Relaxed structures: amorphous Y76Zr17Si7 oxide

A learned potential made each cell by melting and quenching, and DFT then relaxed it at 0 K.

A cell of the glass, with its volume free (O60Si3Y28Zr6), relaxed in r2SCAN+rVV10:
97
Lattice="10.9411 0 0 0 10.9411 0 0 0 10.9411" pbc="T T T"
Y 3.316 8.23 0.016
Y 1.553 0.278 0.516
Y 8.009 0.721 0.567
O 5.705 3.917 0.696
O 10.093 10.54 0.687
O 7.23 6.245 0.813
O 9.55 7.744 0.93
Y 2.138 3.416 1.182
O 7.059 9.596 1.175
O 0.437 2.124 1.312
O 3.753 1.904 1.424
Zr 5.325 5.803 1.384
O 8.874 4.069 1.583
O 1.921 7.293 1.643
O 5.02 8.017 1.802
Y 4.707 10.94 1.809
O 3.317 5.086 1.932
O 6.368 1.424 2.209
O 0.672 5.073 2.344
Y 8.977 6.189 2.33
O 2.579 10.228 2.259
Si 6.36 8.734 2.391
Si 2.056 5.921 2.532
O 8.922 0.91 2.634
Y 9.533 9.516 2.57
Y 10.007 2.833 2.832
Y 4.944 2.961 3.05
O 7.512 7.789 2.975
O 2.435 2.898 3.547
O 5.331 5.273 3.513
O 10.384 7.593 3.519
O 5.899 9.83 3.5
Y 1.577 8.559 3.671
Y 2.229 0.598 4.018
O 0.231 10.358 3.95
Y 7.404 0.906 4.148
O 2.45 6.387 4.062
O 4.395 0.916 4.234
O 8.448 5.717 4.497
O 8.865 2.713 4.748
O 8.384 9.798 4.699
O 6.202 2.813 4.851
O 0.582 4.082 5.019
Si 2.024 3.336 5.055
O 2.748 9.735 5.094
Zr 4.369 6.078 5.212
Y 7.547 7.773 5.151
Y 10.696 6.226 5.323
O 5.343 7.833 5.382
Zr 7.59 4.164 5.594
Y 4.758 10.018 5.572
O 0.799 8.083 5.684
O 1.647 1.889 5.832
O 3.285 4.066 5.774
Y 10.235 9.741 5.961
O 5.914 5.254 6.338
Y 10.37 2.722 6.462
O 9.155 7.584 6.563
O 9.255 4.62 6.786
O 9.54 0.773 6.902
Y 5.012 2.949 6.878
O 3.519 6.507 7.057
O 6.219 10.81 7.149
O 7.154 2.95 7.35
O 0.491 6.097 7.517
Y 2.005 8.198 7.462
O 3.548 9.807 7.712
O 0.611 9.917 7.808
Y 1.927 0.995 8.109
O 0.853 3.112 8.081
Y 7.826 1.048 8.231
O 4.106 1.448 8.173
Zr 9.438 6.182 8.155
Y 2.196 4.972 8.46
Y 5.277 6.315 8.521
O 4.418 4.187 8.689
Zr 5.077 10.367 8.885
O 7.462 6.168 8.966
O 9.874 7.842 9.291
O 5.688 8.487 9.321
O 2.204 7.083 9.417
O 0.288 0.808 9.586
Zr 10.445 9.866 9.648
O 8.385 10.187 9.581
O 9.787 5.093 9.886
O 6.158 0.927 9.985
O 8.646 2.331 10.053
Y 10.839 2.969 10.062
O 2.348 2.116 10.202
Y 4.534 2.449 10.192
Y 7.776 8.067 10.374
O 1.377 4.69 10.501
Y 7.792 4.362 10.603
O 4.526 6.361 10.614
O 1.191 9.154 10.626
O 3.843 10.407 10.66
Y 0.394 6.775 10.778

A cell of the glass, with its volume free (O63Si2Y30Zr7), relaxed in r2SCAN+rVV10:
102
Lattice="11.3094 0 0 0 11.3094 0 0 0 11.3094" pbc="T T T"
Y 0.128 0.382 0.239
O 4.426 0.083 0.323
O 8.754 7.868 0.252
Y 1.855 4.08 0.74
O 6.43 9.34 0.817
O 6.829 2.976 0.972
O 3.92 5.082 0.99
O 9.593 0.997 1.176
O 0.602 6.137 1.213
Zr 5.058 1.978 1.295
O 3.053 2.237 1.405
O 6.532 6.056 1.476
O 3.786 7.78 1.481
Y 7.762 11.288 1.679
O 9.276 3.767 1.755
Zr 7.476 7.792 1.914
Y 1.636 7.995 1.944
Y 4.638 9.756 2.107
O 2.481 10.128 2.113
O 5.785 0.409 2.436
O 0.795 0.849 2.414
O 0.677 3.621 2.466
O 0.094 9.605 2.582
Y 10.507 5.324 2.678
Y 4.61 6.144 2.866
Y 7.366 3.636 3.048
Si 1.261 10.725 2.986
Y 10.295 2.062 3.081
O 7.958 9.624 3.05
O 5.186 2.798 3.167
O 8.999 7.041 3.163
O 8.064 1.568 3.423
O 5.898 8.051 3.355
Y 2.277 2.628 3.696
O 2.763 7.562 4.027
Y 9.813 9.173 4.112
O 6.302 5.286 4.171
O 3.288 4.609 4.278
O 4.714 10.35 4.295
Zr 5.554 1.091 4.406
O 9.188 4.111 4.437
O 1.713 10.85 4.519
O 0.218 5.608 4.577
O 9.969 0.054 4.821
O 0.336 2.556 4.841
Zr 6.522 9.254 4.985
O 3.754 1.646 5.191
Y 8.097 6.095 5.201
Y 2.113 6.011 5.45
Y 3.196 9.292 5.364
O 6.906 11.172 5.414
O 6.599 2.568 5.459
O 0.073 8.755 5.585
Y 5.131 4.189 5.711
O 8.262 8.316 5.666
Y 8.448 1.467 5.791
Zr 10.843 4.118 5.874
O 5.208 8.542 6.318
Y 0.252 10.946 6.279
O 9.719 5.856 6.69
O 3.88 5.866 6.818
O 6.841 5.515 6.972
O 1.186 4.456 7.081
O 2.412 10.271 7.131
Y 3.056 1.191 7.275
O 0.883 1.335 7.331
O 9.659 3.116 7.259
Y 10.324 7.956 7.264
O 4.593 3.032 7.543
O 7.706 0.877 7.832
O 10.123 10.143 7.923
Y 5.468 6.971 7.952
Y 3.08 4.487 8.413
Y 8.619 4.948 8.413
O 0.848 7.61 8.392
Y 0.171 2.681 8.842
Y 6.023 2.05 8.858
O 4.406 0.433 8.972
O 2.448 2.481 9
Zr 8.734 11.109 9.048
Y 2.153 9.245 9.079
O 9.463 7.121 9.19
O 7.7 9.188 9.412
O 4.629 5.607 9.492
O 4.248 8.487 9.471
O 7.366 3.614 9.663
O 10.067 1.121 9.837
O 7.055 6.608 9.78
O 10.196 4.33 9.958
Si 8.201 7.738 10.039
O 1.895 5.268 10.142
Y 5.625 10.177 10.198
Y 0.118 6.507 10.264
O 1.774 11.037 10.251
O 7.313 0.444 10.554
Zr 3.019 1.305 10.556
O 4.734 2.702 10.629
Y 3.454 6.841 10.872
O 1.016 2.225 11.036
Y 5.966 4.78 11.03
O 1.586 8.108 10.997
Y 8.877 2.791 11.157

A cell of the glass, with its volume free (O60Si3Y28Zr6), relaxed in r2SCAN+rVV10:
97
Lattice="10.9265 0 0 0 10.9265 0 0 0 10.9265" pbc="T T T"
O 10.906 0.082 0.38
Y 4.897 4.515 0.628
Y 8.283 6.285 0.635
Zr 7.989 9.845 0.679
Si 2.927 10.053 0.812
O 6.213 2.781 0.939
O 8.84 4.064 0.876
Y 0.123 8.645 0.964
O 3.332 2.767 1.07
O 7.016 8.041 1.185
O 8.342 0.972 1.279
O 1.522 6.816 1.318
O 4.638 6.605 1.604
O 4.337 10.543 1.552
Y 10.766 4.734 1.769
O 0.713 2.504 1.94
O 1.868 9.825 2.013
O 9.963 6.812 2.054
O 9.428 9.592 2.294
Y 10.169 0.725 2.591
Y 7.628 3.145 2.702
O 7.218 5.506 2.661
Zr 2.519 3.069 2.94
Y 2.9 6.552 2.942
O 6.393 10.026 3.035
Y 6.246 7.415 3.08
Si 4.797 10.117 3.083
O 4.071 4.391 3.269
O 1.48 4.774 3.284
O 9.472 4.024 3.537
O 4.211 8.637 3.528
Y 10.258 8.052 3.894
O 4.056 0.237 4.081
O 8.561 1.286 4.106
O 1.593 7.796 4.208
O 8.157 7.995 4.409
O 0.025 10.28 4.402
Y 2.191 9.817 4.504
O 1.791 2.3 4.614
O 6.985 3.676 4.843
Y 8.285 5.625 4.764
Y 7.726 10.142 4.797
Y 0.087 4.041 5.007
O 10.494 6.246 5.11
O 6.056 6.483 5.225
Y 5.017 4.498 5.271
Y 8.356 2.34 6.097
O 5.949 9.57 6.101
O 3.561 6.112 6.165
Y 4.49 0.354 6.335
Y 1.425 6.855 6.26
O 2.121 0.257 6.523
O 10.701 2.157 6.531
O 1.555 4.396 6.529
O 9.236 4.433 6.5
Zr 4.89 7.756 6.472
O 3.15 8.824 6.509
O 6.362 1.424 6.625
Y 10.688 10.748 6.564
Zr 1.88 2.287 6.73
O 3.95 2.722 6.676
O 8.569 10.881 6.706
O 0.256 8.631 6.936
O 5.523 4.72 7.484
O 7.901 8.048 8.03
Zr 5.856 2.753 8.099
Y 3.32 4.671 8.11
Y 7.234 5.877 8.35
Y 6.965 10.166 8.276
Y 10.568 4.209 8.44
O 1.087 6.059 8.372
O 5.251 7.586 8.357
O 4.377 10.858 8.439
O 7.733 3.484 8.466
O 1.776 2.961 8.643
Y 2.429 9.798 8.611
Y 9.95 7.862 8.671
O 0.434 10.898 8.715
O 9.283 5.847 9.326
O 6.556 1.334 9.39
O 4.481 3.132 9.557
O 8.806 10.786 9.67
Si 10.305 0.456 9.847
O 10.249 2.118 9.773
O 0.929 8.271 9.873
O 3.6 5.814 10.015
Zr 1.746 6.39 10.303
O 6.449 5.79 10.374
Y 8.101 2.453 10.501
O 6.283 9.861 10.452
Y 5.264 7.763 10.63
O 2.681 0.333 10.66
Y 4.904 1.168 10.726
O 0.825 4.573 10.673
O 9.202 8.397 10.736
Y 1.518 2.316 10.759
O 3.285 8.803 10.761

A cell of the glass, with its volume free (O60Si3Y28Zr6), relaxed in r2SCAN+rVV10:
97
Lattice="11.1495 0 0 0 11.1495 0 0 0 11.1495" pbc="T T T"
O 6.661 5.962 0.094
O 0.837 7.98 0.107
Y 7.417 3.603 0.244
O 4.143 10.037 0.531
Y 2.306 0.113 0.563
O 1.889 5.012 0.754
O 6.929 9.163 0.807
Zr 7.736 7.296 1.19
O 5.453 3.834 1.396
O 3.585 7.429 1.407
Y 10.388 9.194 1.369
Y 7.665 0.338 1.629
Zr 4.882 5.859 1.599
O 2.95 2.027 1.662
O 0.021 3.004 1.938
O 0.886 10.492 1.932
O 8.002 2.506 2.197
O 7.998 5.235 2.336
Y 4.907 9.158 2.413
O 6.071 7.196 2.61
Y 1.843 4.266 2.819
O 8.852 7.985 2.773
O 9.355 10.694 2.783
Y 11.061 0.866 3.228
Si 3.173 1.598 3.241
Y 9.661 3.936 3.313
O 3.861 5.25 3.26
O 6.378 10.648 3.303
Y 6.328 3.397 3.389
O 3.431 11.139 3.445
O 0.278 5.304 3.713
O 4.494 2.302 3.851
O 1.848 2.191 3.985
Y 7.732 6.486 4.182
O 3.913 8.328 4.202
Y 8.17 9.679 4.405
O 10.197 2.331 4.575
O 6.204 4.98 4.89
O 7.07 2.144 5.04
Y 5.291 0.66 5.149
Y 2.564 9.742 5.103
O 9.091 5.253 5.232
Y 4.468 6.404 5.188
O 0.759 10.989 5.171
O 9.527 8.16 5.534
Y 10.988 6.27 5.58
O 6.564 7.676 5.701
O 9.289 11.07 5.655
Y 0.475 1.979 6.097
O 6.813 10.49 6.081
O 2.13 6.022 6.188
O 3.945 10.632 6.409
Zr 7.989 1.087 6.605
O 1.218 8.386 6.633
Y 10.638 9.827 6.747
Y 6.518 3.858 6.814
O 2.484 2.275 6.958
O 3.767 7.79 7.015
O 5.951 1.719 7.2
O 0.205 3.945 7.193
Y 8.266 7.28 7.231
Y 5.449 9.164 7.173
O 4.658 5.05 7.347
Si 2.264 7.288 7.262
O 8.629 2.841 7.352
O 10.186 6.294 7.65
Y 2.486 4.279 7.659
O 11.1 0.62 7.95
O 7.683 5.285 8.132
Zr 9.657 4.376 8.26
O 9.508 8.848 8.434
O 8.139 0.287 8.608
O 6.742 7.939 8.619
Y 2.194 1.098 8.747
O 1.857 6.726 8.751
Y 5.644 6.018 9.239
Y 5.893 1.298 9.313
O 5.417 10.185 9.284
O 2.137 3.356 9.572
Y 10.725 7.289 9.57
O 2.655 10.186 9.608
Zr 9.895 0.905 9.658
O 5.836 3.545 9.714
O 4.1 7.967 9.914
Y 7.792 9.478 9.853
O 9.515 2.834 9.987
O 10.42 5.188 10.039
O 3.866 1.338 10.141
Si 4.108 9.58 10.099
O 0.677 1.198 10.509
O 4.111 5.505 10.751
O 7.128 1.42 11.031
Y 3.889 3.31 11
Y 0.394 3.531 10.984
Zr 2.524 6.878 10.983
O 9.141 7.878 11.02
O 9.392 10.707 11.091

A cell of the glass, with its volume free (O63Si2Y30Zr7), relaxed in r2SCAN+rVV10:
102
Lattice="11.2163 0 0 0 11.2163 0 0 0 11.2163" pbc="T T T"
O 9.861 1.756 0.106
O 1.14 2.719 0.243
Zr 10.204 8.98 0.193
Y 6.339 8.899 0.275
Y 6.112 3.208 0.458
O 1.949 0.136 0.625
O 2.308 5.752 0.673
O 4.557 1.364 0.802
O 10.794 5.034 0.769
O 1.046 8.403 0.754
O 4.189 8.919 1.032
Y 8.288 0.475 1.081
O 9.629 7.38 1.369
O 8.139 4.252 1.465
Y 2.606 2.106 1.763
O 5.025 4.853 1.823
Y 10.47 3.146 1.853
Y 0.564 6.532 1.931
O 6.78 7.573 2.026
O 9.888 10.075 1.961
O 6.597 10.374 1.994
Y 2.347 9.75 2.096
O 6.753 1.936 2.239
Zr 5.302 0.568 2.675
O 9.344 1.472 2.726
Y 6.9 5.415 2.792
O 3.289 0.443 3.003
O 0.814 1.949 3.045
Zr 3.491 5.362 3.126
O 1.429 4.916 3.155
O 2.969 7.544 3.176
Zr 5.273 8.245 3.234
Y 8.901 8.372 3.235
O 3.552 3.274 3.41
Y 10.72 0.3 3.956
O 10.016 3.8 4.024
O 11.021 7.155 3.961
O 4.799 9.997 4.046
Y 7.913 2.438 4.076
O 8.494 6.372 4.061
O 5.279 6.473 4.128
O 1.468 9.971 4.085
O 6.975 8.562 4.568
O 5.679 1.277 4.664
Y 1.38 3.344 4.679
O 6.682 4.218 4.719
Zr 10.156 5.495 4.961
Y 1.605 8.008 4.96
O 9.9 9.54 4.958
O 8.462 0.623 5.093
O 3.242 5.039 5.24
Y 3.248 11.172 5.261
Y 4.734 3.309 5.366
Y 6.662 10.525 5.506
O 11.168 1.646 5.782
Y 7.149 6.58 5.776
O 2.9 2.099 5.87
O 0.614 5.256 6.261
Si 10.04 8.951 6.44
O 8.965 5.398 6.569
O 3.09 7.898 6.679
O 0.207 8.102 6.742
O 4.822 10.39 6.831
O 1.766 10.818 6.781
O 8.85 7.929 6.851
Y 9.412 0.852 7.035
Y 2.73 5.744 7.34
Y 1.444 1.693 7.478
O 7.586 10.576 7.509
O 4.726 4.205 7.582
O 6.212 7.534 7.593
O 10.154 10.065 7.616
O 7.863 2.111 7.844
Y 10.506 6.282 8.033
Zr 4.489 8.714 7.958
Y 1.081 9.618 8.354
O 2.419 3.628 8.609
Y 6.395 0.733 8.692
O 10.752 1.73 8.744
O 4.397 1.741 8.831
Si 4.035 3.33 8.832
Y 7.994 8.778 8.773
Y 5.936 5.71 9.135
O 1.348 6.449 9.054
O 4.087 6.825 9.063
O 1.924 0.589 9.252
O 3.008 9.276 9.357
O 10.17 4.716 9.473
Y 8.881 2.872 9.583
O 5.605 9.93 9.573
O 9.793 7.655 9.726
O 7.373 4.417 10.109
O 4.6 4.044 10.166
O 11.126 10.261 10.167
O 7.07 7.224 10.256
Y 1.08 4.616 10.396
Y 3.654 11.208 10.371
Zr 0.403 0.964 10.56
O 7.202 1.542 10.56
Y 2.811 7.476 10.731
O 8.322 9.809 10.847
Y 8.879 5.831 11.09

A cell of the glass, with its volume free (O60Si3Y28Zr6), relaxed in r2SCAN+rVV10:
97
Lattice="10.9299 0 0 0 10.9299 0 0 0 10.9299" pbc="T T T"
Y 2.631 10.7 0.29
O 0.287 3.553 0.479
O 8.7 8.932 0.482
Zr 10.731 8.881 0.496
Zr 2.885 7.339 0.644
Y 6.806 7.371 0.563
Y 8.697 0.681 0.712
O 6.662 2.312 0.741
Y 8.244 4.145 0.793
O 4.338 9.055 0.876
O 4.31 0.891 1.023
Y 2.569 3.132 0.972
O 0.66 6.992 0.959
O 1.547 9.286 1.654
O 6.96 10.757 1.723
O 1.469 1.328 1.821
O 6.67 5.259 1.864
O 10.115 10.538 1.978
O 8.585 2.279 2.428
O 9.627 4.854 2.495
O 3.46 6.83 2.542
Y 5.555 1.451 2.625
Y 10.78 2.867 2.663
O 6.688 7.91 2.715
O 4.014 3.113 2.849
Y 0.403 6.256 3.028
Y 4.612 8.885 3.04
O 1.468 4.214 3.119
Y 4.825 5.193 3.142
Y 8.353 9.483 3.08
Zr 0.966 10.657 3.208
O 9.575 7.634 3.3
Y 8.066 6.04 3.512
O 2.759 10.102 3.921
Si 8.16 2.17 4.022
O 5.389 10.7 4.165
O 6.672 2.747 4.328
O 8.166 0.572 4.379
O 0.785 1.492 4.405
Y 2.516 3.005 4.544
O 10.571 9.892 4.562
O 9.409 2.793 4.827
O 6.303 5.587 4.787
O 0.872 7.017 5.037
O 4.41 7.933 5.026
O 3.82 4.7 5.138
O 7.705 9.036 5.208
O 9.08 5.893 5.465
Y 9.864 7.996 5.695
Y 2.802 6.696 5.825
Zr 6.583 10.742 5.825
Y 10.085 0.602 5.944
Y 3.567 10.084 5.895
Y 6.374 7.453 6.065
O 1.312 3.995 6.206
Y 5.714 4.017 6.184
O 4.834 1.07 6.534
Y 9.946 4.196 6.502
O 7.968 0.607 7.021
O 5.568 9.381 6.967
O 2.769 8.501 7.206
O 2.158 0.377 7.334
O 7.664 3.666 7.308
O 10.188 9.679 7.267
O 8.095 7.576 7.527
Si 2.113 4.217 7.595
O 5.589 5.919 7.605
O 10.023 2.071 7.745
O 3.57 3.398 7.678
O 2.57 5.761 7.853
Zr 3.67 1.319 8.3
O 9.922 5.255 8.348
Y 1.115 9.416 8.391
Zr 8.079 1.983 8.485
Y 7.841 5.663 8.562
O 1.197 3.83 8.837
Y 4.454 8.434 8.834
Y 8.609 9.121 8.936
O 5.717 1.822 9.229
O 4.093 10.53 9.299
Y 4.228 5.138 9.353
O 10.6 8.044 9.544
O 7.87 0.209 9.677
Y 0.277 2.049 9.675
O 6.477 8.737 9.744
O 6.628 4.184 9.846
O 2.458 1.706 9.975
O 2.396 8.56 10.008
Y 0.26 5.604 10.093
O 0.284 10.648 10.235
O 9.036 2.477 10.26
Si 5.813 2.912 10.447
O 4.725 6.843 10.488
O 8.458 6.063 10.657
Y 5.849 10.683 10.695
O 4.399 3.543 10.824
O 2.49 5.443 10.812
